Relaxed crystal structures

MnScN2 (P-3m1), relaxed in r2SCAN:
{"group": "P-3m1", "cell": {"a": 3.005, "c": 5.056}, "sites": [["Mn", "1a", 0, 0, 0], ["Sc", "1b", 0, 0, 0.5], ["N", "2d", "1/3", "2/3", 0.2229]]}

MnScN2 (I41/amd), relaxed in r2SCAN:
{"group": "I4_1/amd", "origin": 1, "cell": {"a": 4.429, "c": 8.406}, "sites": [["Mn", "4a", 0, 0, 0], ["Sc", "4b", 0, 0, 0.5], ["N", "8e", 0, 0, 0.242]]}

MnScN2 (C2/m), relaxed in r2SCAN:
{"group": "C2/m", "cell": {"a": 5.724, "b": 2.972, "c": 5.588, "beta": 117.22}, "sites": [["Mn", "2a", 0, 0, 0], ["Sc", "2d", 0, 0.5, 0.5], ["N", "4i", 0.2824, 0, 0.7549]]}

MnScN2 (P3m1), relaxed in r2SCAN:
{"group": "P3m1", "cell": {"a": 3.198, "c": 5.224}, "sites": [["Sc", "1a", 0, 0, 0], ["N", "1b", "1/3", "2/3", 0.2997], ["Mn", "1c", "2/3", "1/3", 0.4641], ["N", "1c", "2/3", "1/3", 0.8175]]}

MnScN2 (Pmmn), relaxed in r2SCAN:
{"group": "Pmmn", "origin": 2, "cell": {"a": 2.983, "b": 4.7, "c": 5.92}, "sites": [["Mn", "2a", 0.25, 0.25, 0.627], ["Sc", "2a", 0.25, 0.25, 0.1385], ["N", "2b", 0.25, 0.75, 0.1343], ["N", "2b", 0.25, 0.75, 0.6048]]}

MnScN2 (P4/nmm), relaxed in r2SCAN:
{"group": "P4/nmm", "origin": 2, "cell": {"a": 3.134, "c": 8.432}, "sites": [["Mn", "2c", 0.25, 0.25, 0.1166], ["N", "2c", 0.25, 0.25, 0.8873], ["Sc", "2c", 0.25, 0.25, 0.6355], ["N", "2c", 0.25, 0.25, 0.365]]}

MnScN2 (P4/nmm), relaxed in r2SCAN:
{"group": "P4/nmm", "origin": 2, "cell": {"a": 3.106, "c": 86.082}, "sites": [["Mn", "2c", 0.25, 0.25, 0.0118], ["N", "2c", 0.25, 0.25, 0.9882], ["Mn", "2c", 0.25, 0.25, 0.9646], ["N", "2c", 0.25, 0.25, 0.0354], ["Mn", "2c", 0.25, 0.25, 0.059], ["N", "2c", 0.25, 0.25, 0.941], ["Mn", "2c", 0.25, 0.25, 0.9174], ["N", "2c", 0.25, 0.25, 0.0825], ["Mn", "2c", 0.25, 0.25, 0.1062], ["N", "2c", 0.25, 0.25, 0.8938], ["Mn", "2c", 0.25, 0.25, 0.8702], ["N", "2c", 0.25, 0.25, 0.1299], ["Mn", "2c", 0.25, 0.25, 0.1534], ["N", "2c", 0.25, 0.25, 0.8466], ["Mn", "2c", 0.25, 0.25, 0.823], ["N", "2c", 0.25, 0.25, 0.1772], ["Mn", "2c", 0.25, 0.25, 0.2006], ["N", "2c", 0.25, 0.25, 0.7993], ["Mn", "2c", 0.25, 0.25, 0.7761], ["N", "2c", 0.25, 0.25, 0.2235], ["Sc", "2c", 0.25, 0.25, 0.2486], ["N", "2c", 0.25, 0.25, 0.7516], ["Sc", "2c", 0.25, 0.25, 0.7248], ["N", "2c", 0.25, 0.25, 0.2749], ["Sc", "2c", 0.25, 0.25, 0.3016], ["N", "2c", 0.25, 0.25, 0.6987], ["Sc", "2c", 0.25, 0.25, 0.6719], ["N", "2c", 0.25, 0.25, 0.3278], ["Sc", "2c", 0.25, 0.25, 0.3545], ["N", "2c", 0.25, 0.25, 0.6457], ["Sc", "2c", 0.25, 0.25, 0.619], ["N", "2c", 0.25, 0.25, 0.3808], ["Sc", "2c", 0.25, 0.25, 0.4074], ["N", "2c", 0.25, 0.25, 0.5927], ["Sc", "2c", 0.25, 0.25, 0.5661], ["N", "2c", 0.25, 0.25, 0.4338], ["Sc", "2c", 0.25, 0.25, 0.4603], ["N", "2c", 0.25, 0.25, 0.5397], ["Sc", "2c", 0.25, 0.25, 0.5132], ["N", "2c", 0.25, 0.25, 0.4868]]}

MnScN2 (P4/mmm), relaxed in r2SCAN:
{"group": "P4/mmm", "cell": {"a": 3.087, "c": 4.371}, "sites": [["Mn", "1a", 0, 0, 0], ["Sc", "1d", 0.5, 0.5, 0.5], ["N", "1c", 0.5, 0.5, 0], ["N", "1b", 0, 0, 0.5]]}

MnScN2 (I41/amd), relaxed in r2SCAN:
{"group": "I4_1/amd", "origin": 2, "cell": {"a": 5.912, "c": 9.687}, "sites": [["Mn", "8d", 0, 0, 0.5], ["Sc", "8c", 0, 0, 0], ["N", "16h", 0, 0.4814, 0.2356]]}

MnScN2 (P21/c), relaxed in r2SCAN:
{"group": "P2_1/c", "cell": {"a": 8.425, "b": 3.159, "c": 6.295, "beta": 90.1}, "sites": [["Mn", "4e", 0.1163, 0.2771, 0.127], ["N", "4e", 0.8867, 0.3214, 0.1292], ["Sc", "4e", 0.6353, 0.2606, 0.1255], ["N", "4e", 0.3654, 0.2536, 0.1248]]}

MnScN2 (P21/c), relaxed in r2SCAN:
{"group": "P2_1/c", "cell": {"a": 5.246, "b": 6.301, "c": 5.251, "beta": 106.14}, "sites": [["Mn", "4e", 0.239, 0.1272, 0.4917], ["Sc", "4e", 0.2576, 0.6253, 0.5075], ["N", "4e", 0.0084, 0.6104, 0.7733], ["N", "4e", 0.472, 0.1431, 0.2378]]}

MnScN2 (P21/c), relaxed in r2SCAN:
{"group": "P2_1/c", "cell": {"a": 16.902, "b": 3.167, "c": 6.299, "beta": 89.9}, "sites": [["Mn", "4e", 0.059, 0.3236, 0.1351], ["N", "4e", 0.9406, 0.346, 0.1392], ["Mn", "4e", 0.8245, 0.274, 0.1262], ["N", "4e", 0.1742, 0.3302, 0.1287], ["Sc", "4e", 0.2991, 0.2609, 0.1261], ["N", "4e", 0.7002, 0.2526, 0.1241], ["Sc", "4e", 0.5666, 0.2509, 0.1247], ["N", "4e", 0.4337, 0.2512, 0.1253]]}

MnScN2 (P-4b2), relaxed in r2SCAN:
{"group": "P-4b2", "cell": {"a": 6.306, "c": 8.426}, "sites": [["Mn", "8i", 0.0141, 0.2467, 0.1163], ["Sc", "8i", 0.0052, 0.2502, 0.6353], ["N", "8i", 0.0019, 0.2503, 0.3654], ["N", "8i", 0.035, 0.2448, 0.8866]]}

MnScN2 (Pmc21), relaxed in r2SCAN:
{"group": "Pmc2_1", "cell": {"a": 16.862, "b": 3.16, "c": 6.295}, "sites": [["Sc", "2a", 0, 0.0191, 0.002], ["N", "2a", 0, 0.5057, 0.2514], ["N", "4c", 0.1269, 0.0747, 0.0062], ["Mn", "4c", 0.1252, 0.5328, 0.2478], ["Mn", "4c", 0.2414, 0.0277, 0.0029], ["N", "4c", 0.2397, 0.5725, 0.2467], ["N", "4c", 0.3663, 0.0029, -0.0001], ["Sc", "4c", 0.3656, 0.5098, 0.2499], ["Sc", "2b", 0.5, 0.0014, 0], ["N", "2b", 0.5, 0.5018, 0.25]]}

MnScN2 (P21/c), relaxed in HSE06:
{"group": "P2_1/c", "cell": {"a": 8.402, "b": 3.169, "c": 6.304, "beta": 90.18}, "sites": [["Mn", "4e", 0.1167, 0.2771, 0.1262], ["N", "4e", 0.8862, 0.3347, 0.1295], ["Sc", "4e", 0.6353, 0.2638, 0.1258], ["N", "4e", 0.3656, 0.2542, 0.1246]]}

MnScN2 (I41/amd), relaxed in HSE06:
{"group": "I4_1/amd", "origin": 2, "cell": {"a": 5.908, "c": 9.687}, "sites": [["Mn", "8d", 0, 0, 0.5], ["Sc", "8c", 0, 0, 0], ["N", "16h", 0, 0.482, 0.2355]]}
